Relaxed structures from a DFT study of these cases:
- bulk polar (Pca21) Hf0.5Zr0.5O2; ordered alloy, stress-free
- bulk bcc Mo; stress-free
- a shorted capacitor of polar (Pca21) Hf0.5Zr0.5O2 (001) between Mo(110) electrodes; 8 cation planes thick, ordered alloy, bcc Mo strained to fit the film, abrupt single-domain model

They can include metastable forms, forms that only their symmetry keeps from distorting, and reference structures, such as a clean host or a free molecule. Many lattices were held, and may come from another functional. Learned potentials proposed many of the starting structures, and made any amorphous part.

A periodic stack of film and electrode (3 F, 24 Hf, 55 Mo, 96 O and 24 Zr atoms), relaxed in r2SCAN+rVV10 with its third lattice vector free:
202
Lattice="5.2453 0 0 0.0046 15.1053 0 2.46 -7.5546 31.8424" pbc="T T T"
Hf 5.109 4.988 0.058
O 0.778 1.58 0.577
O 3.392 5.969 0.638
O 3.388 11.017 0.649
O 0.76 11.621 0.724
O 3.457 0.957 0.773
O 0.816 6.586 0.808
O 1.422 3.948 1.099
O 4.015 8.571 1.142
O 4.057 3.589 1.207
O 1.375 9.062 1.159
O 4.015 13.609 1.176
O 1.37 14.105 1.18
Hf 5.421 2.564 2.441
Zr 2.798 -0.105 2.508
Zr 2.769 4.983 2.466
Hf 5.416 7.669 2.487
Zr 2.784 10.028 2.452
Hf 5.419 12.676 2.468
O 1.931 1.624 3.14
O 4.569 0.915 3.214
O 4.538 5.964 3.171
O 1.919 6.669 3.204
O 4.561 10.992 3.18
O 1.937 11.721 3.174
O 3.837 3.595 3.712
O 1.188 3.968 3.676
O 3.851 8.637 3.704
O 1.218 9.033 3.715
O 3.875 13.648 3.736
O 1.223 14.053 3.735
Hf 5.083 -0.091 5.022
Zr 2.458 2.604 4.995
Hf 5.07 4.945 4.984
Zr 2.461 7.645 5.012
Hf 5.078 9.989 4.996
Zr 2.458 12.676 5.026
O 3.312 0.886 5.675
O 0.692 1.615 5.706
O 3.323 5.919 5.679
O 0.682 6.648 5.69
O 3.316 10.954 5.672
O 0.685 11.692 5.701
O 1.386 3.984 6.242
O 4.034 8.612 6.246
O 1.385 9.018 6.246
O 4.025 -1.456 6.271
O 1.383 -1.048 6.271
O 4.031 3.571 6.258
Zr 2.794 -0.065 7.548
Hf 5.424 2.622 7.533
Zr 2.801 4.949 7.536
Hf 5.416 7.641 7.518
Zr 2.793 9.993 7.529
Hf 5.422 12.696 7.537
O 4.572 0.915 8.221
O 1.939 1.656 8.21
O 4.564 5.938 8.23
O 1.945 6.679 8.172
O 4.573 10.982 8.205
O 1.945 11.727 8.19
O 3.873 -1.444 8.797
O 1.224 -1.036 8.799
O 3.874 3.572 8.809
O 1.23 3.993 8.803
O 3.87 8.616 8.765
O 1.227 9.017 8.764
Zr 2.474 7.616 10.041
Hf 5.095 9.984 10.026
Hf 5.077 -0.07 10.07
Zr 2.446 2.61 10.091
Hf 5.068 4.928 10.072
Zr 2.462 12.692 10.058
O 3.294 0.872 10.709
O 3.314 5.894 10.734
O 5.922 6.655 10.697
O 3.319 10.953 10.68
O 5.939 11.697 10.735
O 5.917 1.642 10.759
O 4.021 -1.456 11.334
O 1.382 -1.04 11.321
O 4.043 8.61 11.273
O 1.399 9.011 11.27
O 4.015 3.56 11.371
O 1.366 3.992 11.367
Hf 5.43 7.633 12.525
Zr 2.804 10.005 12.526
Hf 5.433 -2.397 12.572
Zr 2.798 -0.069 12.608
Hf 5.427 2.631 12.645
Zr 2.813 4.918 12.641
O 1.979 6.706 13.133
O 4.604 0.86 13.201
O 1.974 1.689 13.231
O 4.596 10.972 13.193
O 1.965 11.73 13.224
O 4.596 5.929 13.281
O 1.246 -1.035 13.845
O 3.905 8.633 13.768
O 1.251 9.019 13.776
O 3.895 -1.481 13.887
O 3.893 3.551 13.938
O 1.245 4.015 13.938
Zr 2.519 7.624 14.979
Hf 5.115 10.005 15.004
Zr 2.442 -2.445 15.106
Hf 5.061 -0.074 15.085
Zr 2.405 2.559 15.184
Hf 5.043 4.97 15.177
O 3.24 0.764 15.628
O 5.78 1.718 15.623
O 3.227 5.866 15.644
O 5.895 -3.37 15.684
O 5.979 6.716 15.664
O 3.342 10.927 15.68
O 4.113 8.604 16.295
O 1.483 9.033 16.306
O 1.317 -1.016 16.375
O 3.963 -1.492 16.521
O 3.91 3.537 16.505
O 6.515 4.03 16.536
Hf 5.624 7.732 17.504
Hf 5.43 -2.412 17.588
F 1.985 1.789 17.594
F 4.693 5.827 17.603
Zr 3.002 9.881 17.596
Zr 2.791 -0.173 17.673
Hf 5.329 2.667 17.669
Zr 2.752 4.893 17.702
F 2.129 -3.226 17.819
O 4.727 -4.218 18.133
O 4.415 0.977 18.154
O 1.782 6.491 18.47
O 4.036 8.207 18.744
O 1.466 9.076 18.825
O 6.38 -1.018 18.919
Mo 4.756 -3.857 20.249
Mo 4.058 1.505 20.209
Mo 4.501 -1.265 20.296
Mo 3.69 4.21 20.345
Mo 6.036 5.559 20.262
Mo 3.088 6.994 20.258
Mo 2.036 -2.535 20.36
Mo 6.529 2.944 20.405
Mo 5.304 8.558 20.429
Mo 1.693 0.278 20.479
Mo 2.374 9.969 20.529
Mo 4.488 6.385 22.41
Mo 6.842 7.724 22.429
Mo 6.295 -4.55 22.518
Mo 3.475 -3.18 22.543
Mo 5.885 -1.862 22.482
Mo 3.043 -0.453 22.478
Mo 5.422 0.885 22.495
Mo 2.6 2.279 22.544
Mo 4.98 3.604 22.474
Mo 2.09 5.026 22.459
Mo 3.927 9.146 22.5
Mo 5.894 5.697 24.628
Mo 3.029 7.078 24.641
Mo 2.521 -5.299 24.686
Mo 4.914 -3.898 24.684
Mo 2.072 -2.517 24.685
Mo 4.461 -1.144 24.722
Mo 6.838 0.203 24.696
Mo 4.002 1.579 24.681
Mo 6.4 2.953 24.68
Mo 3.531 4.333 24.659
Mo 5.394 8.448 24.666
Mo 4.922 3.634 26.825
Mo 2.098 5.018 26.82
Mo 4.471 6.386 26.816
Mo 3.964 -5.953 26.873
Mo 6.348 -4.634 26.896
Mo 3.471 -3.255 26.851
Mo 5.854 -1.87 26.887
Mo 3.031 -0.434 26.913
Mo 5.414 0.922 26.902
Mo 2.53 2.266 26.907
Mo 6.822 7.761 26.855
Mo 4.555 -1.219 28.918
Mo 5.86 5.593 28.875
Mo 3.112 7.116 28.863
Mo 7.369 -2.54 28.969
Mo 6.333 3.055 28.968
Mo 5.449 -6.765 29.106
Mo 2.396 -5.452 29.131
Mo 4.886 -4.043 29.064
Mo 6.814 0.09 29.133
Mo 3.99 1.744 29.079
Mo 3.417 4.316 29.069
O 3.782 -2.594 30.327
O 6.588 -3.86 30.458
O 5.834 1.619 30.452
O 3.168 5.901 30.584
O 5.753 6.754 30.621
O 3.088 0.77 30.66
Zr 5.025 -5.028 31.836
Zr 4.892 0.087 31.781
Hf 7.519 2.432 31.798
Zr 4.875 5.147 31.788
Hf 7.508 7.421 31.758

A periodic stack of film and electrode (3 F, 24 Hf, 55 Mo, 96 O and 24 Zr atoms), relaxed in r2SCAN+rVV10 with its third lattice vector free:
202
Lattice="5.2453 0 0 0.0046 15.1053 0 -0.065 6.6223 31.985" pbc="T T T"
Hf 5.082 10.027 0.002
O 3.396 0.915 0.626
O 0.794 1.578 0.712
O 3.372 5.985 0.67
O 0.726 6.586 0.719
O 3.415 11.04 0.654
O 0.802 11.691 0.667
O 4.042 3.567 1.187
O 1.394 4.017 1.173
O 4.02 8.599 1.174
O 1.397 9.065 1.152
O 4.049 13.668 1.22
O 1.421 14.057 1.185
Hf 0.204 2.622 2.474
Zr 2.781 4.984 2.487
Hf 0.17 7.639 2.455
Zr 2.799 9.998 2.482
Hf 0.224 12.685 2.466
Zr 2.806 15.047 2.492
O 4.578 0.93 3.175
O 1.957 1.66 3.17
O 4.554 5.973 3.2
O 1.934 6.687 3.171
O 4.585 10.99 3.156
O 1.958 11.713 3.178
O 3.871 3.603 3.723
O 1.227 4.002 3.729
O 3.865 8.64 3.723
O 1.226 9.028 3.708
O 3.885 13.669 3.734
O 1.243 14.07 3.728
Zr 2.475 2.623 5.02
Hf 5.084 4.961 5.008
Zr 2.468 7.651 5.011
Hf 5.098 9.995 4.994
Zr 2.483 12.695 5.02
Hf 5.096 15.031 5.006
O 0.698 1.634 5.695
O 3.324 5.932 5.682
O 0.696 6.666 5.702
O 3.341 10.972 5.676
O 0.707 11.697 5.705
O 3.333 16 5.672
O 4.039 3.589 6.266
O 1.394 3.999 6.263
O 4.047 8.628 6.259
O 1.4 9.034 6.252
O 4.047 13.661 6.269
O 1.402 14.068 6.264
Hf 0.186 2.632 7.535
Zr 2.803 4.972 7.545
Hf 0.184 7.665 7.53
Zr 2.808 10.007 7.534
Hf 0.191 12.705 7.534
Zr 2.812 15.049 7.546
O 4.578 5.959 8.219
O 1.953 6.704 8.191
O 4.575 11.005 8.24
O 1.95 11.725 8.214
O 4.592 16.022 8.212
O 1.962 16.778 8.185
O 3.882 3.593 8.794
O 1.236 4.008 8.796
O 3.878 8.635 8.793
O 1.237 9.041 8.788
O 3.887 13.665 8.797
O 1.241 14.071 8.796
Zr 2.461 2.625 10.073
Hf 5.082 4.959 10.063
Zr 2.466 7.645 10.064
Hf 5.095 9.993 10.054
Zr 2.482 12.696 10.073
Hf 5.093 15.034 10.064
O 3.306 5.917 10.703
O 0.673 6.69 10.718
O 3.307 15.98 10.684
O 0.683 16.76 10.716
O 3.348 10.977 10.76
O 0.716 11.682 10.787
O 4.023 3.585 11.326
O 1.377 4.013 11.325
O 4.04 8.631 11.326
O 1.393 9.034 11.325
O 4.045 13.652 11.333
O 1.401 14.064 11.315
Hf 0.188 2.643 12.589
Zr 2.808 4.961 12.604
Hf 0.183 7.659 12.579
Zr 2.805 9.989 12.587
Hf 0.204 12.705 12.591
Zr 2.809 15.07 12.588
O 4.599 5.932 13.208
O 1.972 6.738 13.171
O 4.63 15.981 13.17
O 1.99 16.823 13.167
O 1.965 11.713 13.286
O 4.547 11.034 13.394
O 1.267 14.069 13.825
O 3.895 3.567 13.858
O 1.245 4.033 13.863
O 3.881 8.638 13.865
O 1.24 9.051 13.875
O 3.922 13.664 13.864
Hf 5.043 4.962 15.115
Zr 2.422 7.587 15.101
Hf 5.07 9.949 15.133
Zr 2.555 12.681 15.096
Hf 5.09 15.065 15.066
Zr 2.424 17.767 15.131
O 3.218 5.837 15.596
O 3.275 15.974 15.566
O 0.637 16.811 15.601
O 0.614 6.715 15.699
O 0.87 11.604 15.819
O 3.566 11.128 16.089
O 1.411 14.046 16.279
O 3.954 3.556 16.42
O 1.248 4.073 16.429
O 3.932 8.607 16.383
O 1.331 8.989 16.467
O 4.036 13.715 16.477
Hf 0.305 12.716 17.476
Hf 0.096 7.691 17.65
Zr 2.785 15.186 17.562
Hf 0.157 17.741 17.603
Zr 2.788 4.82 17.692
Zr 2.764 9.898 17.666
O 2.077 17.072 17.87
O 4.677 15.912 17.992
O 4.172 6.164 18.075
O 1.526 6.374 18.429
O 1.804 11.534 18.391
O 1.29 14.073 18.715
Mo 0.79 10.406 20.048
Mo 2.085 17.444 20.013
Mo 1.374 7.749 20.128
Mo 3.14 11.887 20.144
Mo 4.805 16.03 20.122
Mo 1.482 4.976 20.167
Mo 4.075 6.386 20.188
Mo 3.765 9.097 20.157
Mo 4.414 18.722 20.196
Mo 0.091 13.247 20.329
Mo 2.504 14.632 20.371
Mo 0.206 5.706 22.304
Mo 2.599 7.065 22.298
Mo 5.014 8.435 22.309
Mo 2.139 9.828 22.276
Mo 4.53 11.172 22.3
Mo 1.112 15.346 22.339
Mo 3.507 16.697 22.324
Mo 0.672 18.035 22.311
Mo 3.03 19.415 22.313
Mo 1.635 12.526 22.357
Mo 3.996 13.933 22.37
Mo 4.009 6.379 24.487
Mo 1.173 7.762 24.486
Mo 3.568 9.116 24.477
Mo 0.699 10.473 24.487
Mo 3.086 11.861 24.502
Mo 0.22 13.233 24.513
Mo 2.572 14.642 24.544
Mo 4.939 15.987 24.534
Mo 2.087 17.37 24.503
Mo 4.481 18.734 24.495
Mo 1.621 20.107 24.481
Mo 0.162 5.704 26.673
Mo 2.607 7.103 26.669
Mo 4.979 8.419 26.671
Mo 2.171 9.825 26.686
Mo 4.501 11.153 26.688
Mo 1.645 12.542 26.695
Mo 4.012 13.882 26.726
Mo 0.648 18.044 26.724
Mo 3.059 19.428 26.65
Mo 1.156 15.314 26.761
Mo 3.518 16.718 26.754
Mo 0.746 10.461 28.642
Mo 1.601 20.151 28.637
Mo 4.002 6.34 28.785
Mo 1.192 7.859 28.818
Mo 2.69 14.549 28.753
Mo 4.809 16.023 28.806
Mo 0.251 13.088 28.862
Mo 1.99 17.637 28.907
Mo 3.449 9.06 28.98
Mo 3.297 11.859 29.028
Mo 4.285 18.812 28.992
O 4.826 7.7 30.188
O 1.971 13.126 30.173
O 0.262 17.446 30.163
O 3.354 15.616 30.545
O 3.443 10.506 30.66
O 4.047 20.229 30.665
F 0.788 10.222 30.814
F 1.397 20.817 30.755
F 0.602 15.061 30.872
Hf 4.935 11.598 31.942
Zr 2.387 14.275 31.894
Zr 2.529 19.346 31.927
Zr 2.425 9.242 31.967
Hf 5.027 21.661 31.955

A periodic stack of film and electrode (24 Hf, 55 Mo, 96 O and 24 Zr atoms), relaxed in r2SCAN+rVV10 with its third lattice vector free:
199
Lattice="5.2453 0 0 0.0046 15.1053 0 1.4473 2.6342 31.6646" pbc="T T T"
Hf 5.127 5.001 0.037
O 0.801 1.585 0.572
O 3.413 5.989 0.629
O 3.408 11.033 0.649
O 0.78 11.625 0.731
O 3.48 0.973 0.767
O 0.84 6.593 0.808
O 1.438 3.956 1.078
O 4.03 8.588 1.134
O 4.072 3.606 1.189
O 1.391 9.072 1.152
O 4.03 13.62 1.166
O 1.388 14.111 1.168
Hf 0.187 2.57 2.413
Zr 2.775 5 2.44
Zr 2.794 10.042 2.435
Hf 0.181 7.684 2.47
Hf 0.185 12.687 2.453
Zr 2.816 15.011 2.486
O 1.94 1.628 3.13
O 4.577 0.931 3.211
O 4.541 5.989 3.166
O 1.921 6.674 3.211
O 4.563 11.017 3.196
O 1.94 11.718 3.187
O 3.838 3.618 3.689
O 1.19 3.975 3.651
O 3.856 8.657 3.701
O 1.223 9.042 3.713
O 3.881 13.662 3.727
O 1.231 14.058 3.725
Zr 2.472 2.612 4.966
Hf 5.083 4.96 4.957
Zr 2.468 7.659 5
Hf 5.087 10 4.989
Zr 2.471 12.685 5.012
Hf 5.098 15.024 5.005
O 3.323 0.897 5.666
O 0.705 1.621 5.689
O 3.338 5.943 5.672
O 0.697 6.654 5.702
O 3.339 10.979 5.702
O 0.71 11.684 5.729
O 4.045 3.59 6.227
O 1.401 3.992 6.211
O 4.046 8.631 6.254
O 1.398 9.027 6.253
O 4.045 13.658 6.263
O 1.402 14.056 6.263
Hf 5.428 2.632 7.498
Zr 2.8 4.971 7.503
Hf 5.427 7.657 7.515
Zr 2.799 10.004 7.529
Hf 5.429 12.701 7.531
Zr 2.807 15.051 7.529
O 4.584 0.921 8.198
O 1.948 1.668 8.178
O 4.565 5.965 8.216
O 1.946 6.693 8.191
O 1.935 11.709 8.242
O 4.56 11.012 8.261
O 3.872 3.598 8.764
O 1.226 4.008 8.762
O 3.869 8.638 8.792
O 1.228 9.03 8.789
O 3.876 13.669 8.787
O 1.235 14.065 8.791
Zr 2.455 2.63 10.041
Hf 5.077 4.961 10.034
Hf 5.096 9.99 10.046
Hf 5.091 15.039 10.043
Zr 2.462 7.64 10.053
Zr 2.483 12.695 10.067
O 0.677 1.656 10.702
O 3.309 5.924 10.705
O 0.671 6.685 10.72
O 3.303 15.987 10.668
O 3.369 10.992 10.801
O 0.721 11.667 10.807
O 4.021 3.589 11.302
O 1.377 4.016 11.3
O 4.049 8.637 11.33
O 1.402 9.03 11.332
O 4.052 13.658 11.315
O 1.401 14.061 11.308
Hf 5.43 2.651 12.56
Zr 2.805 4.96 12.584
Hf 5.432 7.648 12.575
Zr 2.812 9.982 12.586
Hf 5.451 12.705 12.58
Zr 2.811 15.085 12.56
O 1.98 1.724 13.147
O 4.636 15.987 13.15
O 4.593 5.93 13.206
O 1.975 6.737 13.174
O 1.961 11.711 13.264
O 4.503 11.092 13.536
O 3.887 3.565 13.839
O 1.236 4.034 13.846
O 3.933 13.683 13.824
O 1.288 14.056 13.82
O 3.898 8.64 13.868
O 1.253 9.051 13.889
Hf 5.08 15.077 15.042
Zr 2.406 2.658 15.11
Hf 5.031 4.95 15.104
Zr 2.421 7.568 15.108
Zr 2.592 12.696 15.057
Hf 5.101 9.912 15.156
O 3.242 15.961 15.523
O 5.864 1.7 15.59
O 3.206 5.819 15.593
O 5.844 6.709 15.69
O 1.084 11.482 15.802
O 1.385 13.966 16.245
O 3.93 3.537 16.405
O 1.223 4.057 16.419
O 3.918 8.616 16.372
O 3.856 11.233 16.381
O 4.028 13.751 16.425
O 1.338 8.95 16.516
Hf 5.469 12.579 17.35
Zr 2.719 15.15 17.528
Hf 5.366 2.615 17.595
Zr 2.761 4.782 17.69
Hf 5.317 7.656 17.659
Zr 2.786 9.904 17.685
O 2.032 1.929 17.853
O 4.611 15.898 17.949
O 4.098 6.172 18.072
O 1.461 6.315 18.434
O 1.665 11.446 18.428
O 1.174 14.006 18.67
Mo 2.025 2.259 20
Mo 5.94 10.298 20.063
Mo 4.74 15.932 20.056
Mo 4.349 3.551 20.179
Mo 1.431 4.916 20.158
Mo 4.013 6.285 20.187
Mo 1.31 7.664 20.157
Mo 3.689 9 20.175
Mo 3.034 11.793 20.157
Mo 5.271 13.133 20.291
Mo 2.428 14.527 20.302
Mo 5.848 2.844 22.266
Mo 2.968 4.229 22.3
Mo 5.39 5.614 22.307
Mo 2.534 6.974 22.325
Mo 4.946 8.338 22.326
Mo 2.065 9.732 22.297
Mo 4.464 11.066 22.309
Mo 1.565 12.418 22.31
Mo 3.941 13.836 22.323
Mo 1.052 15.246 22.29
Mo 3.442 16.608 22.271
Mo 2.029 2.183 24.458
Mo 4.408 3.543 24.476
Mo 1.551 4.895 24.489
Mo 3.957 6.279 24.498
Mo 6.361 7.665 24.493
Mo 3.484 9.026 24.514
Mo 5.862 10.385 24.502
Mo 3.009 11.763 24.492
Mo 5.384 13.14 24.487
Mo 2.492 14.523 24.478
Mo 4.875 15.914 24.463
Mo 3.929 13.821 26.635
Mo 6.352 15.213 26.632
Mo 3.472 16.57 26.63
Mo 5.829 2.862 26.674
Mo 2.984 4.238 26.687
Mo 5.374 5.563 26.7
Mo 2.493 6.929 26.663
Mo 4.88 8.314 26.693
Mo 2.056 9.751 26.725
Mo 4.42 11.098 26.709
Mo 1.541 12.453 26.716
Mo 3.57 8.974 28.724
Mo 4.866 15.79 28.681
Mo 2.128 17.317 28.687
Mo 6.381 7.654 28.777
Mo 5.338 13.233 28.763
Mo 4.451 3.432 28.916
Mo 1.404 4.757 28.942
Mo 3.887 6.155 28.873
Mo 5.841 10.283 28.947
Mo 2.997 11.947 28.896
Mo 2.437 14.507 28.885
O 2.798 7.607 30.141
O 5.597 6.341 30.269
O 4.84 11.817 30.264
O 2.164 16.09 30.398
O 4.763 16.951 30.432
O 2.088 10.976 30.48
Zr 4.03 5.171 31.634
Zr 3.894 10.288 31.581
Hf 6.523 12.638 31.604
Zr 3.875 15.343 31.585
Hf 6.511 17.622 31.563
